Relaxed surfaces of Bi2NiO6 (P42/mnm)

Miller indices refer to the conventional cell with roughly a = 4.8 Å, c = 9.8 Å. A slab's termination, or an adsorbate's site, needn't be the most stable one. Unless it was free, the lattice is the bulk crystal's, which may come from another functional.

A (110) slab (24 Bi, 12 Ni and 72 O atoms, net moment 2 μB), relaxed in r2SCAN+U with the first 36 atoms held:
108
Lattice="9.7275 0 0 0 13.6608 0 0 0 24.0062" pbc="T T F"
O 9.722 6.819 5.9
O 9.722 13.656 5.902
O 3.422 6.941 6.149
O 6.299 0.119 6.154
O 6.303 6.685 6.158
O 3.421 13.524 6.156
Bi 8.089 0.029 7.216
O 1.573 2.138 7.177
Bi 6.512 3.424 7.217
O 1.575 4.697 7.182
O 4.749 4.807 7.247
Bi 8.095 6.803 7.218
Bi 1.631 6.854 7.207
O 4.976 8.878 7.227
O 1.485 8.964 7.223
O 8.152 8.962 7.152
Bi 3.207 10.258 7.231
O 8.148 11.524 7.189
O 4.969 11.634 7.237
Bi 1.63 13.639 7.215
O 4.733 2.055 7.259
O 8.245 2.136 7.259
O 8.254 4.709 7.323
O 1.469 11.534 7.296
Ni 4.86 0.001 7.4
Ni 0.033 3.417 7.436
Ni 4.859 6.827 7.393
Ni 9.693 10.241 7.418
Bi 3.192 3.416 7.507
Bi 6.527 10.239 7.473
O 6.408 0.02 8.64
O 9.721 0.015 8.631
O 6.415 6.844 8.641
O 0.008 6.857 8.645
O 3.309 6.851 8.639
O 3.303 13.658 8.644
O 6.427 3.413 9.33
O 3.288 10.237 9.334
O 0.096 3.414 9.41
O 9.63 10.231 9.397
O 3.229 3.423 9.548
O 6.485 10.238 9.521
Bi 8.093 3.419 10.586
Bi 1.62 10.248 10.593
O 8.127 1.312 10.723
O 4.858 5.457 10.748
O 8.133 5.528 10.715
Ni 9.726 6.835 10.75
O 1.592 8.14 10.727
Ni 4.861 10.247 10.744
O 4.857 12.286 10.743
O 1.585 12.354 10.719
Bi 3.245 0.003 10.755
Bi 6.469 0.003 10.754
Ni 9.721 0.003 10.752
O 1.586 1.31 10.779
O 4.858 1.379 10.755
Ni 4.858 3.417 10.752
O 1.593 5.526 10.788
Bi 3.248 6.834 10.753
Bi 6.473 6.831 10.752
O 8.127 8.14 10.791
O 4.862 8.206 10.762
O 8.129 12.355 10.763
Bi 1.626 3.416 10.913
Bi 8.086 10.249 10.891
O 3.23 10.239 11.949
O 6.49 3.435 11.952
O 9.623 3.425 12.09
O 0.085 10.246 12.08
O 3.292 3.414 12.174
O 6.426 10.253 12.16
O 3.305 0.017 12.863
O 9.721 0.001 12.867
O 3.311 6.833 12.873
O 6.409 6.813 12.871
O 9.725 6.827 12.856
O 6.41 13.646 12.863
Bi 6.528 3.447 13.992
Ni 0.039 10.245 14.048
Bi 3.192 10.219 13.989
Ni 4.857 0 14.1
Ni 9.684 3.418 14.064
Ni 4.86 6.83 14.119
O 1.464 2.128 14.206
O 1.475 4.701 14.225
O 4.765 8.834 14.249
O 8.241 8.96 14.204
O 8.248 11.534 14.192
O 4.713 11.59 14.246
Bi 1.628 0.016 14.296
O 5.007 2.076 14.252
O 8.136 2.147 14.318
Bi 3.206 3.393 14.287
O 8.151 4.71 14.331
O 4.953 4.823 14.264
Bi 1.625 6.794 14.284
Bi 8.096 6.87 14.283
O 1.571 8.952 14.318
Bi 6.515 10.266 14.277
O 1.581 11.516 14.312
Bi 8.086 13.645 14.296
O 3.418 0.168 15.343
O 6.298 13.497 15.343
O 3.424 6.73 15.356
O 6.297 6.942 15.354
O 9.724 6.837 15.602
O 9.721 13.657 15.608

A (110) slab with NH3 added as an adsorbate (24 Bi, 3 H, 1 N, 12 Ni and 72 O atoms), relaxed in r2SCAN+U with the first 36 atoms held:
112
Lattice="9.7275 0 0 0 13.6608 0 0 0 24.0062" pbc="T T F"
O 9.722 6.819 5.9
O 9.722 13.656 5.902
O 3.422 6.941 6.149
O 6.299 0.119 6.154
O 6.303 6.685 6.158
O 3.421 13.524 6.156
Bi 8.089 0.029 7.216
O 1.573 2.138 7.177
Bi 6.512 3.424 7.217
O 1.575 4.697 7.182
O 4.749 4.807 7.247
Bi 8.095 6.803 7.218
Bi 1.631 6.854 7.207
O 4.976 8.878 7.227
O 1.485 8.964 7.223
O 8.152 8.962 7.152
Bi 3.207 10.258 7.231
O 8.148 11.524 7.189
O 4.969 11.634 7.237
Bi 1.63 13.639 7.215
O 4.733 2.055 7.259
O 8.245 2.136 7.259
O 8.254 4.709 7.323
O 1.469 11.534 7.296
Ni 4.86 0.001 7.4
Ni 0.033 3.417 7.436
Ni 4.859 6.827 7.393
Ni 9.693 10.241 7.418
Bi 3.192 3.416 7.507
Bi 6.527 10.239 7.473
O 6.408 0.02 8.64
O 9.721 0.015 8.631
O 6.415 6.844 8.641
O 0.008 6.857 8.645
O 3.309 6.851 8.639
O 3.303 13.658 8.644
O 6.423 3.438 9.333
O 3.291 10.233 9.337
O 0.08 3.458 9.4
O 9.637 10.217 9.394
O 3.233 3.467 9.541
O 6.485 10.232 9.521
Bi 8.087 3.422 10.591
Bi 1.625 10.254 10.597
Ni 9.724 0.017 10.727
O 1.579 1.329 10.715
O 8.143 1.33 10.657
O 4.849 1.384 10.733
Ni 4.863 3.415 10.732
O 1.596 8.14 10.734
Ni 4.865 10.257 10.749
O 1.572 12.353 10.691
O 8.141 12.361 10.748
Bi 3.238 0.001 10.769
Bi 6.475 0.018 10.771
O 1.595 5.528 10.817
O 4.863 5.464 10.771
O 8.124 5.527 10.752
Bi 3.25 6.84 10.753
Bi 6.473 6.847 10.757
Ni 9.725 6.839 10.758
O 8.129 8.144 10.796
O 4.859 8.216 10.759
O 4.864 12.292 10.762
Bi 1.611 3.417 10.872
Bi 8.093 10.264 10.881
O 6.471 3.384 11.965
O 3.237 10.261 11.963
O 3.301 3.379 12.125
O 9.635 3.411 12.088
O 0.087 10.216 12.08
O 6.433 10.249 12.162
O 6.473 0.086 12.849
O 3.236 0.028 12.853
O 0.014 0.066 12.855
O 9.721 6.841 12.872
O 3.318 6.868 12.879
O 6.4 6.852 12.882
Bi 6.524 3.382 13.997
Bi 3.2 10.267 14.005
Ni 9.699 3.445 14.054
Ni 4.853 6.845 14.123
Ni 0.043 10.221 14.052
O 8.294 11.53 14.119
Bi 3.216 3.394 14.213
O 1.558 4.693 14.18
O 4.904 4.732 14.228
Bi 1.624 0.018 14.29
O 1.531 2.187 14.329
O 8.124 4.704 14.3
Bi 1.637 6.82 14.275
Bi 8.082 6.858 14.3
O 4.755 8.921 14.29
O 1.588 8.956 14.343
O 8.234 8.956 14.317
Bi 6.532 10.308 14.274
O 1.56 11.51 14.307
O 4.746 11.671 14.331
Bi 8.109 13.637 14.279
Ni 4.841 13.656 14.284
O 4.894 2.044 14.414
O 8.168 2.163 14.351
O 3.397 6.674 15.391
O 6.275 6.877 15.368
O 6.459 13.51 15.437
O 3.276 0.126 15.462
O 0.006 0.031 15.596
O 0.01 6.751 15.602
H 3.394 5.009 16.389
N 3.261 3.987 16.496
H 4.027 3.565 17.009
H 2.384 3.786 16.966

A (110) slab with NH3 added as an adsorbate (24 Bi, 3 H, 1 N, 12 Ni and 72 O atoms, net moment 2 μB), relaxed in r2SCAN+U with the first 36 atoms held:
112
Lattice="9.7275 0 0 0 13.6608 0 0 0 24.0062" pbc="T T F"
O 9.722 6.819 5.9
O 9.722 13.656 5.902
O 3.422 6.941 6.149
O 6.299 0.119 6.154
O 6.303 6.685 6.158
O 3.421 13.524 6.156
Bi 8.089 0.029 7.216
O 1.573 2.138 7.177
Bi 6.512 3.424 7.217
O 1.575 4.697 7.182
O 4.749 4.807 7.247
Bi 8.095 6.803 7.218
Bi 1.631 6.854 7.207
O 4.976 8.878 7.227
O 1.485 8.964 7.223
O 8.152 8.962 7.152
Bi 3.207 10.258 7.231
O 8.148 11.524 7.189
O 4.969 11.634 7.237
Bi 1.63 13.639 7.215
O 4.733 2.055 7.259
O 8.245 2.136 7.259
O 8.254 4.709 7.323
O 1.469 11.534 7.296
Ni 4.86 0.001 7.4
Ni 0.033 3.417 7.436
Ni 4.859 6.827 7.393
Ni 9.693 10.241 7.418
Bi 3.192 3.416 7.507
Bi 6.527 10.239 7.473
O 6.408 0.02 8.64
O 9.721 0.015 8.631
O 6.415 6.844 8.641
O 0.008 6.857 8.645
O 3.309 6.851 8.639
O 3.303 13.658 8.644
O 6.424 3.44 9.336
O 0.082 3.455 9.408
O 3.289 10.237 9.353
O 9.703 10.217 9.386
O 3.228 3.46 9.546
O 6.474 10.233 9.503
Bi 8.085 3.422 10.599
Ni 9.718 0.009 10.73
O 1.574 1.322 10.731
O 8.141 1.323 10.654
O 4.853 1.388 10.737
Bi 1.663 10.253 10.669
Ni 4.848 10.252 10.737
O 1.579 12.349 10.717
O 8.139 12.346 10.722
Bi 3.241 0.01 10.772
Bi 6.476 0.02 10.768
Ni 4.856 3.416 10.753
O 1.587 5.534 10.826
O 4.865 5.461 10.777
O 8.124 5.533 10.756
Bi 3.248 6.832 10.759
Bi 6.472 6.842 10.752
Ni 9.722 6.843 10.758
O 1.599 8.142 10.751
O 8.13 8.145 10.757
O 4.857 8.209 10.752
Bi 8.13 10.255 10.784
O 4.862 12.292 10.765
Bi 1.613 3.416 10.893
O 6.478 3.394 11.976
O 3.271 10.232 12.039
O 9.625 3.423 12.095
O 0.045 10.193 12.074
O 6.445 10.212 12.05
O 3.281 3.409 12.161
O 6.488 0.061 12.844
O 9.693 0.033 12.851
O 3.253 0.053 12.854
O 3.319 6.867 12.885
O 6.406 6.886 12.882
O 9.696 6.887 12.885
Bi 6.511 3.393 14.019
Ni 9.722 10.223 14.032
Ni 9.679 3.44 14.071
Ni 4.864 6.831 14.128
Bi 3.19 10.289 14.139
Bi 6.505 10.281 14.082
O 1.518 11.519 14.139
O 1.467 4.731 14.235
O 4.947 4.788 14.249
O 8.191 11.503 14.156
O 4.873 11.637 14.231
Bi 1.61 0.018 14.256
Ni 4.879 0.005 14.253
Bi 8.092 0 14.304
O 1.467 2.146 14.262
Bi 3.189 3.42 14.256
O 8.124 4.707 14.316
Bi 1.622 6.832 14.292
Bi 8.067 6.84 14.313
O 4.84 8.933 14.339
O 4.946 2.046 14.376
O 8.158 2.168 14.359
O 1.573 8.978 14.382
O 8.147 8.985 14.357
O 3.42 6.772 15.369
O 6.28 6.881 15.384
O 6.453 13.528 15.463
O 3.244 13.577 15.464
O 9.703 6.866 15.615
O -0.001 13.593 15.59
H 3.237 11.936 16.3
N 3.185 10.9 16.429
H 2.319 10.653 16.896
H 3.968 10.565 16.978

A (110) slab with NH3 added as an adsorbate (24 Bi, 3 H, 1 N, 12 Ni and 72 O atoms), relaxed in r2SCAN+U with the first 36 atoms held:
112
Lattice="9.7275 0 0 0 13.6608 0 0 0 24.0062" pbc="T T F"
O 9.722 6.819 5.9
O 9.722 13.656 5.902
O 3.422 6.941 6.149
O 6.299 0.119 6.154
O 6.303 6.685 6.158
O 3.421 13.524 6.156
Bi 8.089 0.029 7.216
O 1.573 2.138 7.177
Bi 6.512 3.424 7.217
O 1.575 4.697 7.182
O 4.749 4.807 7.247
Bi 8.095 6.803 7.218
Bi 1.631 6.854 7.207
O 4.976 8.878 7.227
O 1.485 8.964 7.223
O 8.152 8.962 7.152
Bi 3.207 10.258 7.231
O 8.148 11.524 7.189
O 4.969 11.634 7.237
Bi 1.63 13.639 7.215
O 4.733 2.055 7.259
O 8.245 2.136 7.259
O 8.254 4.709 7.323
O 1.469 11.534 7.296
Ni 4.86 0.001 7.4
Ni 0.033 3.417 7.436
Ni 4.859 6.827 7.393
Ni 9.693 10.241 7.418
Bi 3.192 3.416 7.507
Bi 6.527 10.239 7.473
O 6.408 0.02 8.64
O 9.721 0.015 8.631
O 6.415 6.844 8.641
O 0.008 6.857 8.645
O 3.309 6.851 8.639
O 3.303 13.658 8.644
O 6.422 3.419 9.323
O 3.29 10.244 9.335
O 0.128 3.436 9.414
O 9.63 10.243 9.393
O 6.48 10.266 9.518
O 3.231 3.454 9.562
Bi 8.112 3.427 10.544
Bi 1.619 10.255 10.594
Ni 0.01 0.011 10.691
O 1.593 1.327 10.712
O 8.137 1.309 10.7
O 8.119 5.532 10.744
O 1.586 8.153 10.719
O 4.851 8.22 10.731
O 8.127 8.154 10.744
Ni 4.857 10.256 10.741
O 1.582 12.352 10.653
Bi 3.232 0.006 10.765
Bi 6.474 0.019 10.751
O 4.86 1.379 10.782
Ni 4.849 3.423 10.769
O 1.586 5.536 10.82
O 4.864 5.466 10.774
Bi 3.244 6.839 10.751
Ni 9.716 6.847 10.752
Bi 6.468 6.851 10.75
O 4.873 12.301 10.783
O 8.128 12.363 10.799
Bi 8.089 10.254 10.873
Bi 1.653 3.421 10.975
O 6.502 3.348 11.917
O 3.226 10.289 11.961
O 9.592 3.396 12.079
O 6.418 10.235 12.144
O 0.072 10.266 12.086
O 3.303 3.395 12.259
O 0.095 0.016 12.771
O 3.254 0 12.852
O 6.46 0.035 12.909
O 3.298 6.905 12.854
O 9.677 6.913 12.856
O 6.414 6.95 12.861
Bi 6.516 3.469 13.937
Ni 9.642 3.428 14.039
Bi 3.156 10.298 14.001
Bi 8.208 0.006 14.074
O 1.405 4.754 14.108
O 5.016 4.822 14.11
Ni 4.852 6.846 14.09
Ni 0.012 10.296 14.062
O 1.427 2.172 14.204
Bi 6.476 10.224 14.241
O 8.183 11.589 14.199
Ni 4.807 13.649 14.186
Bi 1.665 0.109 14.312
O 8.131 4.714 14.334
Bi 1.602 6.829 14.259
Bi 8.076 6.887 14.3
O 4.679 8.926 14.297
O 1.552 9.001 14.336
O 8.245 9.011 14.289
O 1.55 11.578 14.341
O 4.746 11.653 14.317
O 8.103 2.129 14.397
Bi 3.142 3.533 14.447
O 5.152 2.059 14.612
O 3.389 6.611 15.318
O 6.288 6.998 15.351
O 9.663 0.027 15.546
O 3.318 0.193 15.48
O 9.71 6.855 15.605
O 6.459 13.427 15.615
H 5.727 1.57 15.914
N 6.234 0.81 16.526
H 7.12 1.123 16.934
H 5.611 0.452 17.25

A (110) slab with NH3 added as an adsorbate (24 Bi, 3 H, 1 N, 12 Ni and 72 O atoms), relaxed in r2SCAN+U with the first 36 atoms held:
112
Lattice="9.7275 0 0 0 13.6608 0 0 0 24.0062" pbc="T T F"
O 9.722 6.819 5.9
O 9.722 13.656 5.902
O 3.422 6.941 6.149
O 6.299 0.119 6.154
O 6.303 6.685 6.158
O 3.421 13.524 6.156
Bi 8.089 0.029 7.216
O 1.573 2.138 7.177
Bi 6.512 3.424 7.217
O 1.575 4.697 7.182
O 4.749 4.807 7.247
Bi 8.095 6.803 7.218
Bi 1.631 6.854 7.207
O 4.976 8.878 7.227
O 1.485 8.964 7.223
O 8.152 8.962 7.152
Bi 3.207 10.258 7.231
O 8.148 11.524 7.189
O 4.969 11.634 7.237
Bi 1.63 13.639 7.215
O 4.733 2.055 7.259
O 8.245 2.136 7.259
O 8.254 4.709 7.323
O 1.469 11.534 7.296
Ni 4.86 0.001 7.4
Ni 0.033 3.417 7.436
Ni 4.859 6.827 7.393
Ni 9.693 10.241 7.418
Bi 3.192 3.416 7.507
Bi 6.527 10.239 7.473
O 6.408 0.02 8.64
O 9.721 0.015 8.631
O 6.415 6.844 8.641
O 0.008 6.857 8.645
O 3.309 6.851 8.639
O 3.303 13.658 8.644
O 6.416 3.425 9.328
O 3.291 10.232 9.345
O 0.107 3.432 9.404
O 9.674 10.224 9.386
O 6.477 10.237 9.511
O 3.231 3.445 9.552
Bi 8.096 3.419 10.566
Bi 1.641 10.255 10.626
Ni 9.722 0.005 10.73
O 8.14 1.32 10.671
O 8.135 5.521 10.681
Ni 9.718 6.842 10.722
O 1.591 8.149 10.727
O 8.134 8.158 10.722
Ni 4.855 10.252 10.731
O 1.575 12.346 10.685
O 4.867 12.284 10.743
O 8.142 12.346 10.721
Bi 6.477 0.01 10.767
O 1.582 1.317 10.759
O 4.855 1.379 10.757
Ni 4.857 3.416 10.752
O 1.593 5.532 10.821
O 4.849 5.465 10.786
Bi 3.247 6.842 10.768
Bi 6.482 6.836 10.755
O 4.856 8.211 10.77
Bi 8.118 10.254 10.822
Bi 3.243 13.659 10.772
Bi 1.628 3.414 10.915
O 6.482 3.411 11.946
O 3.258 10.255 12
O 9.614 3.422 12.074
O 0.067 10.235 12.09
O 6.437 10.248 12.104
O 3.308 3.392 12.182
O 6.478 0.005 12.848
O 6.466 6.86 12.842
O 9.652 6.877 12.816
O 3.267 6.938 12.907
O 3.25 13.596 12.85
O 9.713 13.658 12.856
Bi 6.494 3.424 13.977
Ni 9.67 3.44 14.03
Bi 3.192 10.257 14.049
O 1.532 4.711 14.103
Ni 0.019 10.234 14.068
O 1.493 2.175 14.206
O 4.902 4.782 14.216
Bi 1.561 6.805 14.178
Ni 4.887 6.851 14.205
Bi 6.53 10.279 14.158
O 8.219 11.513 14.238
Bi 1.618 0.033 14.275
Bi 8.094 0.009 14.291
O 4.924 2.062 14.335
O 8.129 2.171 14.314
Bi 3.198 3.397 14.311
O 8.118 4.698 14.301
Bi 8.058 6.847 14.289
O 1.573 8.935 14.337
O 8.187 8.986 14.304
O 1.546 11.505 14.331
Ni 4.867 13.649 14.274
O 4.853 8.892 14.364
O 4.842 11.632 14.379
O 3.272 0.126 15.436
O 6.378 6.899 15.441
O 3.24 6.764 15.519
O 6.439 13.554 15.45
O 9.722 0.025 15.589
O 9.724 6.793 15.552
H 3.225 5.945 16.054
N 3.168 3.84 16.423
H 3.955 3.332 16.827
H 2.337 3.366 16.779
